Relaxed structures: amorphous Sn41Zn21W20Al18 oxide

A learned potential made each cell by melting and quenching, and DFT then relaxed it at 0 K.

A cell of the glass, with its volume free (Al6O65Sn14W7Zn7), relaxed in r2SCAN+rVV10:
99
Lattice="10.7639 0 0 0 10.7639 0 0 0 10.7639" pbc="T T T"
O 10.431 7.273 0.009
O 4.347 5.818 0.2
O 5.901 3.674 0.314
O 10.404 4.429 0.392
O 7.914 9.185 0.43
O 2.074 0.716 0.561
Sn 3.918 3.878 0.556
O 6.441 0.251 0.938
O 4.498 9.193 0.93
Sn 2.514 9.554 0.893
W 6.272 8.82 1.132
Zn 6.81 5.117 1.366
O 2.082 7.689 1.45
O 2.234 4.916 1.569
Al 0.298 7.651 1.59
O 8.59 0.763 1.842
O 1.125 2.726 1.756
Zn 10.224 1.683 1.872
O 3.992 2.428 1.913
O 6.425 7.141 1.881
W 0.43 4.446 1.972
Zn 3.505 6.453 1.993
O 0.165 9.302 2.06
O 10.562 6.193 2.463
Sn 2.358 1.375 2.662
O 5.114 4.884 2.711
O 9.698 3.554 2.817
O 2.881 10.204 2.806
O 6.49 9.445 2.934
Sn 6.935 0.711 2.998
O 6.994 2.739 3.275
O 7.663 5.369 3.311
O 0.462 0.946 3.41
Al 5.924 6.354 3.537
O 4.335 7.231 3.573
Sn 4.925 3.12 3.711
O 8.954 8.374 3.728
Sn 10.176 10.032 3.723
Al 8.273 3.79 3.811
O 5.18 1.096 3.92
Zn 9.145 6.502 3.881
Zn 2.941 8.569 3.875
O 0.993 4.545 4.086
O 2.923 2.736 4.178
O 1.619 7.171 4.259
O 8.358 0.096 4.405
Sn 7.479 8.972 4.929
O 6.611 7.119 4.981
W 1.258 5.796 5.31
Zn 4.406 10.729 5.295
O 5.487 4.128 5.369
O 0.223 9.333 5.408
O 2.433 0.621 5.51
O 8.855 3.734 5.504
O 10.213 6.538 5.57
Al 2.127 2.298 5.681
O 3.296 9.039 5.73
Zn 4.92 7.922 5.789
O 5.924 9.636 5.807
O 2.931 5.498 5.937
O 0.383 2.293 5.952
Al 10.175 7.971 6.647
O 8.725 9.074 6.605
Sn 1.723 9.937 6.645
W 9.819 3.096 6.897
O 0.528 4.583 6.914
O 4.779 0.838 7.008
Sn 4.598 4.541 7.041
O 2.997 3.023 7.07
O 8.91 1.559 7.187
O 1.211 8.028 7.27
Al 9.055 10.551 7.53
O 4.736 7.356 7.57
O 0.035 10.505 7.879
O 2.491 0.492 8.309
O 5.422 2.99 8.277
O 8.902 4.153 8.324
O 9.851 7.222 8.292
O 5.982 5.425 8.422
W 4.172 1.49 8.493
Sn 1.804 4.028 8.495
O 3.447 5.245 8.523
O 0.409 2.557 8.681
O 8.152 10.442 9.021
Sn 1.017 7.638 9.233
W 4.631 6.84 9.262
Sn 6.95 3.883 9.368
O 0.932 5.586 9.363
Sn 0.866 0.697 9.555
Sn 9.623 5.721 9.634
O 3.059 7.705 9.6
O 4.931 0.569 9.71
O 3.039 2.89 9.77
O 7.696 2.078 10.038
O 5.871 7.853 10.108
O 1.239 9.458 10.051
O 7.892 5.316 10.505
W 8.081 0.442 10.667
O 9.975 0.777 10.708

A cell of the glass, with its volume free (Al6O65Sn14W7Zn7), relaxed in r2SCAN+rVV10:
99
Lattice="11.0178 0 0 0 11.0178 0 0 0 11.0178" pbc="T T T"
O 9.446 0.637 0.117
O 8.436 3.789 0.074
O 0.211 6.908 0.131
W 9.693 2.468 0.158
O 4.846 3.119 0.324
Zn 4.853 8.018 0.299
O 3.208 8.885 0.379
Al 2.51 10.478 0.396
O 6.466 9.11 0.483
O 9.368 9.006 0.861
W 5.097 4.779 1.156
O 5.061 0.438 1.722
O 1.229 4.668 1.666
O 5.295 6.68 1.747
O 9.341 5.734 1.914
Sn 10.21 7.471 1.862
O 9.931 2.464 1.971
O 6.588 4.344 2.07
Zn 6.435 10.191 2.131
O 2.19 10.862 2.065
O 3.818 4.577 2.387
O 0.872 8.482 2.352
O 2.67 2.423 2.978
Zn 3.724 0.819 3.148
W 1.979 4.048 3.148
Sn 8.252 4.789 3.224
O 8.037 10.946 3.178
O 10.8 11.017 3.242
W 1.193 9.937 3.437
Sn 9.281 1.428 3.525
O 6.624 8.827 3.536
Sn 5.458 7.174 3.709
O 9.325 8.113 3.659
O 3.855 8.263 3.778
O 8.31 3.052 4.055
O 0.472 3.514 4.106
Al 8.155 9.46 4.124
O 7.109 6.092 4.194
O 2.346 5.448 4.268
O 2.771 10.479 4.368
O 4.672 1.213 4.824
O 9.664 5.418 4.907
O 0.776 9.027 4.984
O 9.497 0.972 5.41
Al 10.886 4.304 5.536
O 4.689 6.127 5.457
Sn 9.092 7.225 5.516
O 1.113 0.961 5.595
Sn 3.6 9.082 5.576
O 8.576 9.239 5.842
O 6.121 3.489 5.861
O 3.529 3.693 5.891
Zn 6.417 5.283 6.138
W 3.021 5.38 6.207
O 5.421 8.902 6.24
W 5.035 2.128 6.285
O 2.546 7.428 6.26
O 1.159 5.058 6.487
O 7.556 6.803 6.631
W 10.816 0.974 6.679
O 10.42 3.017 6.68
O 6.331 1.033 6.972
Sn 1.083 8.586 7.044
O 10.246 7.559 7.167
O 2.633 9.928 7.229
O 10.832 10.163 7.208
Al 9.025 9.65 7.609
O 3.907 1.898 7.702
Sn 6.089 7.783 7.678
O 8.926 0.382 7.764
O 3.535 5.465 7.945
O 0.839 1.621 8.222
O 6.091 5.74 8.163
Zn 2.652 0.593 8.307
O 7.419 9.056 8.416
Sn 7.564 1.55 8.48
O 9.453 4.973 8.457
Sn 10.977 3.473 8.578
O 6.749 3.299 8.683
O 1.115 7.777 8.856
Sn 10.493 6.624 9.141
O 9.348 2.39 9.219
O 0.899 5.087 9.232
Al 4.645 5.872 9.336
O 4.885 7.667 9.305
Sn 7.627 4.897 9.44
O 9.63 9.304 9.379
O 8.53 6.771 9.963
O 6.708 0.674 10.057
O 3.327 0.557 10.274
Sn 7.938 8.65 10.35
O 6.036 5.431 10.575
Zn 1.684 8.139 10.639
O 0.306 2.983 10.689
O 0.959 10.139 10.701
O 3.634 5.551 10.816
Al 10.289 10.16 10.788
Sn 5.072 1.23 10.928
Zn 1.748 5.214 10.945

A cell of the glass, with its volume free (Al6O65Sn14W7Zn7), relaxed in r2SCAN+rVV10:
99
Lattice="10.887 0 0 0 10.887 0 0 0 10.887" pbc="T T T"
O 7.883 1.603 0.06
Sn 5.85 0.433 0.165
O 3.766 0.498 0.287
O 9.888 10.135 0.335
Sn 1.264 7.361 0.592
O 3.209 8.035 0.763
O 0.896 1.12 0.874
O 6.134 7.121 1.044
O 2.938 3.192 1.06
Sn 7.978 3.162 1.317
O 1.058 5.431 1.272
O 10.017 3.334 1.372
Sn 4.871 3.729 1.437
O 5.728 1.933 1.529
Al 0.539 10.234 1.5
Al 4.456 7.129 1.568
Zn 8.536 10.809 1.635
O 3.862 5.508 1.752
O 6.667 4.5 1.917
O 6.553 10.293 1.886
Al 0.048 2.017 2.145
O 0.436 8.464 2.122
O 8.637 8.761 2.358
O 2.142 10.384 2.428
Sn 2.253 4.468 2.581
O 10.389 0.38 2.752
O 8.158 1.794 2.753
Sn 6.769 8.344 2.891
O 4.836 7.848 3.127
Zn 6.185 0.991 3.239
O 1.026 2.972 3.332
O 3.99 3.426 3.311
Al 10.056 8.208 3.315
O 7.684 6.669 3.688
O 4.492 0.173 3.894
O 2.207 5.885 4.047
O 10.257 6.56 3.969
W 2.844 10.419 4.052
Al 9.778 0.043 4.444
O 6.18 2.571 4.634
Zn 3.773 7.029 4.586
O 7.932 0.169 4.681
Zn 8.249 2.366 4.663
O 2.768 8.786 4.704
O 10.176 9.287 4.665
O 8.773 4.198 4.778
O 6.601 8.826 4.944
O 1.751 0.586 5.033
O 4.908 5.251 4.977
W 4.676 3.52 5.091
W 8.553 5.918 5.1
O 10.079 1.627 5.176
Sn 1.008 2.476 5.386
Sn 0.766 6.23 5.436
O 3.03 2.951 5.576
O 0.752 4.357 6.132
O 7.216 6.026 6.248
W 6.972 10.281 6.155
O 5.643 0.446 6.357
O 9.796 6.474 6.407
Zn 5.966 7.389 6.406
O 4.1 7.18 6.539
O 1.464 7.29 6.928
O 5.133 3.394 7.03
O 8.268 0.013 7.272
O 1.057 2.334 7.413
O 6.474 8.927 7.495
O 2.707 5.162 7.726
O 7.621 2.736 8.139
W 1.503 3.88 8.238
W 3.188 7.056 8.187
Zn 10.819 7.061 8.206
O 3.073 8.883 8.418
W 5.969 3.379 8.607
O 6.627 5.084 8.571
O 0.018 5.061 8.697
O 10.167 8.786 8.754
Sn 8.291 1.07 9.015
O 10.198 1.204 8.994
O 3.018 3.054 9.032
O 4.644 6.804 9.194
Al 6.543 8.91 9.238
O 2.008 0.314 9.251
Sn 0.166 10.4 9.406
O 5.58 1.764 9.455
O 1.864 6.844 9.573
O 7.575 7.589 9.75
O 7.375 10.374 9.808
O 0.867 3.344 10.047
O 5.189 9.475 10.214
Sn 3.21 9.676 10.24
O 5.5 4.189 10.429
Sn 2.332 1.887 10.549
Sn 6.766 5.891 10.452
Zn 9.169 8.398 10.539
O 8.409 4.668 10.745
Sn 10.467 4.778 10.757
O 10.281 6.815 10.839
O 1.292 9.377 10.844

A cell of the glass, with its volume free (Al6O65Sn14W7Zn7), relaxed in r2SCAN+rVV10:
99
Lattice="10.7526 0 0 0 10.7526 0 0 0 10.7526" pbc="T T T"
O 0.151 1.062 0.035
O 4.303 5.661 0.245
O 7.583 6.559 0.207
Al 1.18 8.825 0.162
O 2.328 10.332 0.229
Sn 3.034 3.952 0.479
O 7.923 0.159 0.644
Al 1.782 1.183 0.849
W 8.958 3.691 0.875
W 3.493 7.136 0.938
Sn 8.929 7.966 0.891
O 1.828 5.509 0.954
O 10.382 9.366 1.05
O 4.74 8.375 1.146
O 5.134 1.177 1.252
Sn 6.105 10.098 1.367
Sn 9.77 0.372 1.639
O 1.668 2.796 1.666
O 1.746 7.887 1.651
O 7.724 4.599 1.799
O 9.699 2.424 2.051
O 4.315 3.608 2.051
O 7.455 8.716 2.077
O 1.121 0.466 2.522
O 10.314 4.701 2.557
O 9.715 7.105 2.573
Sn 0.985 6.283 2.713
O 3.464 6.449 2.717
W 4.885 1.931 2.963
Al 0.612 3.292 3.032
O 5.669 9.829 3.316
O 8.983 0.316 3.431
O 3.614 0.805 3.379
O 6.588 1.648 3.439
Sn 8.571 5.609 3.447
O 6.834 6.723 3.642
O 1.796 4.496 3.67
O 2.968 9.058 3.683
Sn 3.756 4.743 3.814
W 6.613 8.472 4.105
W 1.831 10.403 4.112
Sn 8.468 2.049 4.207
O 8.015 3.947 4.397
O 10.568 2.612 4.516
O 4.585 3.094 4.452
O 0.303 9.593 4.473
O 1.257 6.975 4.582
O 8.035 9.078 4.957
O 4.227 5.972 5.209
O 9.17 6.224 5.24
Sn 3.116 7.614 5.241
Zn 10.332 7.797 5.193
O 2.156 0.934 5.402
O 5.377 8.34 5.458
O 7.895 1.292 5.944
O 2.49 9.368 6.045
O 4.808 0.951 6.324
Zn 8.244 4.835 6.281
Sn 0.254 2.689 6.49
O 6.483 3.699 6.54
Sn 8.828 10.406 6.502
Al 3.223 0.106 6.747
O 10.637 0.666 6.71
O 1.885 3.835 6.795
O 9.868 8.716 6.862
O 9.318 3.53 7.147
W 5.61 2.323 7.22
O 2.804 6.872 7.152
Zn 5.566 8.777 7.423
O 7.21 9.754 7.549
Al 1.96 5.415 7.637
O 4 9.725 8.03
O 2.404 0.922 8.125
O 4.191 2.979 8.054
O 0.445 6.195 8.138
O 8.397 6.354 8.113
Zn 2.543 8.413 8.25
O 6.637 1.608 8.536
Zn 8.519 2.572 8.543
O 9.098 0.582 8.624
O 0.575 2.522 8.565
Al 2.422 2.762 8.564
Sn 9.967 7.733 8.566
O 5.676 7.265 8.659
Sn 0.412 0.522 8.782
O 0.733 9.269 9.056
O 2.359 4.527 9.232
O 6.527 4.565 9.199
W 6.988 6.23 9.275
Sn 7.48 10.486 9.409
O 8.477 8.691 9.715
Zn 3.813 10.615 9.785
Zn 0.756 5.61 10.045
O 2.592 7.771 10.147
O 5.693 10.061 10.153
O 2.878 2.163 10.322
O 8.115 2.684 10.467
O 9.945 4.631 10.535
O 10.565 7.311 10.495

A cell of the glass, with its volume free (Al6O65Sn14W7Zn7), relaxed in r2SCAN+rVV10:
99
Lattice="10.7502 0 0 0 10.7502 0 0 0 10.7502" pbc="T T T"
Sn 3.407 3.173 0.021
O 2.235 1.579 0.11
Sn 6.301 1.563 0.079
O 6.105 10.278 0.076
O 4.883 7.188 0.228
O 7.416 3.483 0.582
Al 5.265 8.88 0.786
O 8.79 9.732 0.786
O 0.342 7.622 0.858
Sn 9.273 4.282 1.109
Al 1.586 6.107 1.136
Al 0.886 1.295 1.235
O 4.922 2.567 1.281
O 3.649 9.378 1.283
O 2.694 4.569 1.423
O 10.28 2.538 1.607
O 8.553 6.146 1.587
O 1.081 10.176 1.582
Zn 4.219 5.903 1.695
O 7.148 1.252 1.961
O 0.282 5.258 2.031
O 6.472 8.643 2.062
O 2.661 7.101 2.182
Zn 6.912 6.798 2.343
Sn 6.445 3.341 2.406
W 2.289 8.977 2.448
O 5.757 5.21 2.507
Sn 10.001 7.159 2.592
Sn 7.842 10.145 2.584
O 1.715 1.85 2.68
O 8.436 3.638 3.086
Zn 1.562 3.876 3.084
Al 9.586 2.214 3.213
O 9.443 0.483 3.384
O 0.788 8.293 3.414
O 8.911 8.649 3.397
O 4.601 1.045 3.51
O 2.784 9.939 3.824
O 4.609 7.821 3.902
Sn 2.708 1.283 4.275
O 9.807 6.165 4.27
Zn 10.462 9.741 4.285
O 6.318 2.85 4.393
O 10.666 2.961 4.432
O 6.844 10.63 4.446
O 2.874 3.323 4.483
O 7.06 6.355 4.453
Zn 8.421 4.836 4.631
W 5.738 1.198 4.916
O 0.909 0.679 5.14
W 5.466 6.901 5.088
O 1.598 5.662 5.439
O 4.54 5.465 5.554
O 3.985 1.013 5.848
O 8.875 1.961 5.879
Sn 10.637 6.426 6.038
O 10.703 8.518 5.955
W 10.723 2.018 6.075
Sn 2.899 4.394 6.202
O 9.186 4.878 6.361
O 5.852 7.905 6.561
O 2.58 9.215 6.633
O 1.285 3.07 6.731
O 6.071 1.526 6.79
O 8.424 7.664 6.976
O 8.008 10.418 7.178
O 4.136 3.304 7.302
Sn 9.685 9.465 7.317
O 10.722 0.493 7.414
Al 4.331 1.522 7.671
Sn 7.944 1.595 7.662
O 2.988 5.746 7.918
O 10.642 6.149 8.031
O 9.98 2.648 8.087
W 7.046 7.321 8.072
O 4.628 10.51 8.145
O 2.55 0.962 8.152
O 7.43 3.477 8.229
W 2.969 9.761 8.203
Sn 9.145 4.597 8.335
O 5.557 6.097 8.264
Zn 5.581 3.989 8.442
O 3.854 8.205 8.894
Zn 1.159 5.234 9.047
O 7.942 6.089 9.03
Sn 0.949 1.773 9.058
O 9.377 9.169 9.241
O 1.913 3.537 9.349
W 3.93 6.43 9.334
O 6.848 8.592 9.265
O 1.492 9.423 9.327
O 4.913 2.155 9.431
O 7.773 0.933 9.573
Al 7.804 9.927 10.034
O 10.106 4.525 10.097
O 4.494 4.751 10.088
O 2.279 6.361 10.272
O 10.682 0.74 10.459
Sn 10.72 9.429 10.699
